Crystal record: CaHgAsI (Pmm2)

This crystal was derived from SrZnAsI (Pmm2; itself a randomly generated crystal) by replacing Sr by Ca, then replacing Zn by Hg.

The geometry is from PBEsol (VASP, 450 eV cutoff) under symmetry constraints. Single-point runs followed with the hybrid HSE06@PBE (GPAW) and MS2 (GPAW).

Computing times, on virtual CPUs of a shared server
Method | k-points | One run
PBEsol (VASP) | 7×7×5 | not given
MS2 (GPAW) | 7×7×5 | 3.4 min on 2 CPUs
HSE06@PBE (GPAW) | 4×4×3 | 1.7 min on 2 CPUs
One run is the wall time to compute the 4-atom cell from scratch, at fixed geometry with those k-points, plus any analysis of its bands, orbitals and charges, which differs between methods.

Spin-orbit coupling is left out of the properties listed below, though the crystal holds Hg and I. The formation energy's elemental references include the I2 molecule.

data_CaHgAsI
_symmetry_space_group_name_H-M 'Pmm2'
_symmetry_Int_Tables_number 25
_cell_length_a 4.679
_cell_length_b 5.117
_cell_length_c 6.437
_cell_angle_alpha 90
_cell_angle_beta 90
_cell_angle_gamma 90
loop_
_atom_site_label
_atom_site_fract_x
_atom_site_fract_y
_atom_site_fract_z
Hg1 0 0 0.4771
As1 0.5 0 0.3281
Ca1 0.5 0.5 0.1298
I1 0 0.5 0.8288

Ca has 2 As at 2.86 and 2 I at 3.04 Å.

At 0 K, PBEsol finds no imaginary vibration at the zone centre.

Property | Method and value
Band gap (eV) | PBEsol gives 1.13, HSE06@PBE gives 1.81, MS2 gives 1.48
Formation energy (eV/atom) | PBEsol gives −0.690
Volume per atom (Å³) | PBEsol gives 38.53
Bulk modulus (GPa) | PBEsol gives 19
Harmonic-mean electron mass (m_e) | PBEsol gives 0.269
Shear modulus (GPa) | PBEsol gives 4
Highest TO phonon at Γ (cm⁻¹) | PBEsol gives 235

In PBEsol the gap is indirect; the valence edge is mainly As p. The machine-learned potential PET-MAD-S 1.6 has no result, as it relaxes the crystal to another structure.